Relaxed surfaces of AlInSb2 (I-42d)

Miller indices refer to the conventional cell with roughly a = 6.3 Å, c = 12.6 Å. A slab's termination, or an adsorbate's site, needn't be the most stable one. Unless it was free, the lattice is the bulk crystal's, which may come from another functional.

A (110) slab (6 Al, 6 In and 12 Sb atoms), relaxed in r2SCAN+rVV10:
24
Lattice="7.7466 0 0 -2.5641 7.31 0 0 0 25.7289" pbc="T T F"
Sb -1.394 6.357 6.873
Sb 3.843 2.9 7.061
In 3.56 0.195 7.795
Al 6.173 3.901 7.823
Sb 0.159 2.745 9.442
Al 2.708 3.579 9.388
In -2.455 7.224 9.369
Sb 2.658 6.241 9.664
Sb 3.898 2.605 11.598
In -1.204 3.589 11.794
Sb -1.14 6.418 11.765
Al 1.403 7.248 11.809
In 2.67 3.589 13.935
Al -2.47 7.248 13.919
Sb 2.733 6.418 13.964
Sb 0.024 2.605 14.13
Sb -1.215 6.241 16.065
Sb 4.032 2.745 16.287
Al -1.166 3.579 16.34
In 1.418 7.224 16.36
In 7.433 0.195 17.934
Al 2.3 3.901 17.906
Sb -0.03 2.9 18.668
Sb 2.479 6.357 18.856

A (102) slab (10 Al, 10 In and 20 Sb atoms), relaxed in r2SCAN+rVV10:
40
Lattice="6.3362 0 0 0 17.8979 0 0 0 23.4766" pbc="T T F"
Sb 1.52 4.628 6.892
Sb 1.362 0.002 7.003
Sb 1.622 8.959 6.983
Sb 1.454 13.283 7.1
In 2.807 2.289 7.747
Al 2.808 6.75 7.793
Al 2.815 11.147 7.847
In 2.815 15.633 7.804
Al 0.175 0 9.402
In 0.19 4.491 9.413
In 0.172 8.949 9.434
Al 0.154 13.408 9.43
Sb 4.778 6.715 9.539
Sb 4.891 11.267 9.451
Sb 5.045 15.658 9.491
Sb 4.928 2.156 9.574
Sb 1.685 0.105 11.631
Al 3.314 2.238 11.706
Sb 1.835 4.469 11.738
Sb 1.539 13.418 11.738
In 3.277 15.663 11.706
Al 3.314 6.699 11.771
Sb 1.685 8.832 11.845
In 3.277 11.173 11.771
Sb 4.778 2.223 13.937
Sb 4.928 6.781 13.903
Sb 5.045 11.177 13.986
Al 0.154 13.427 14.046
Sb 4.891 15.568 14.026
In 0.172 17.886 14.042
In 0.19 4.447 14.063
Al 0.175 8.937 14.075
Al 2.815 15.688 15.629
Al 2.808 2.187 15.684
In 2.807 6.649 15.729
In 2.815 11.203 15.673
Sb 1.454 13.552 16.377
Sb 1.362 8.935 16.474
Sb 1.622 17.876 16.494
Sb 1.52 4.309 16.584

A (101) slab (12 Al, 12 In and 24 Sb atoms), relaxed in r2SCAN+rVV10:
48
Lattice="6.3362 0 0 0 14.1384 0 0 0 31.3328" pbc="T T F"
Sb 2.231 11.382 7.446
Sb 1.554 6.289 8.345
In 5.001 2.025 8.475
In 2.879 8.813 8.488
Sb 4.409 13.071 8.559
Al 0.179 11.466 9.283
Al 2.937 4.326 9.554
Sb 1.582 2.01 9.789
Sb 5.193 9.211 10.012
Al 0.198 6.966 10.575
Al 3.137 14.085 10.721
Sb 4.874 4.955 11.259
Sb 1.556 12.102 11.467
In 0.118 2.752 12.113
In 3.293 9.928 12.075
Sb 4.656 0.689 12.818
Sb 1.567 7.753 12.751
In 3.27 5.638 13.496
In 6.334 12.722 13.688
Sb 1.669 3.467 14.357
Sb 4.772 10.505 14.41
Al 0.078 8.459 14.877
Al 3.24 1.405 14.961
Sb 4.984 6.321 15.609
Sb 1.815 13.422 15.724
Al 0.072 4.2 16.372
Al 3.246 11.284 16.456
Sb 1.604 9.238 16.923
Sb 4.837 2.137 16.976
In 3.165 7.021 17.645
In 0.102 14.105 17.837
Sb 1.488 4.915 18.515
Sb 4.735 11.99 18.582
In 3.286 2.853 19.219
In 0.125 9.815 19.258
Sb 4.724 7.641 19.866
Sb 1.706 0.65 20.074
Al 6.305 5.658 20.612
Al 3.366 12.777 20.758
Sb 2.025 10.532 21.321
Sb 4.75 3.595 21.544
Al 6.105 1.279 21.779
Al 3.348 8.277 22.05
Sb 1.241 6.672 22.774
In 6.047 10.93 22.845
In 1.833 3.58 22.858
Sb 4.722 13.454 22.988
Sb 5.4 8.361 23.887

A (116) slab (12 Al, 12 In and 24 Sb atoms), relaxed in r2SCAN+rVV10 with the first 16 atoms held:
48
Lattice="8.9607 0 0 0 14.8526 0 0 0 24.3882" pbc="T T F"
Al 0 6.743 10.983
In 4.48 6.743 10.983
Al 2.24 14.17 10.983
In 6.721 14.17 10.983
Sb 6.627 2.102 11.419
Sb 4.574 9.528 11.419
Sb 2.334 1.932 11.499
Sb 8.867 9.358 11.499
In 0 2.689 12.889
Al 4.48 2.689 12.889
In 2.24 10.115 12.889
Al 6.721 10.115 12.889
Sb 0.094 5.473 13.326
Sb 2.146 12.9 13.326
Sb 4.386 5.303 13.406
Sb 6.815 12.73 13.406
Sb 4.579 3.055 7.334
Sb 6.622 10.481 7.334
Sb 8.901 2.889 7.437
Sb 2.3 10.315 7.437
In 5.445 0.473 7.825
In 5.756 7.899 7.825
Al 8.147 0.491 7.985
Al 3.054 7.917 7.985
In 2.296 3.212 8.946
In 8.905 10.639 8.946
Al 6.713 3.367 8.957
Al 4.488 10.793 8.957
Sb 2.126 6.039 9.567
Sb 6.832 5.972 9.607
Sb 4.369 13.398 9.607
Sb 0.114 13.466 9.567
Al 2.179 5.834 14.873
In 6.751 5.944 14.878
Al 0.061 13.26 14.873
In 4.45 13.37 14.878
Sb 8.942 1.061 15.278
Sb 4.654 1.427 15.3
Sb 2.259 8.487 15.278
Sb 6.547 8.854 15.3
In 2.203 2.461 16.229
Al 6.954 2.493 16.164
In 0.037 9.887 16.229
Al 4.247 9.919 16.164
Sb 1.469 4.887 17.333
Sb 0.771 12.313 17.333
Sb 7.526 4.747 17.376
Sb 3.675 12.173 17.376
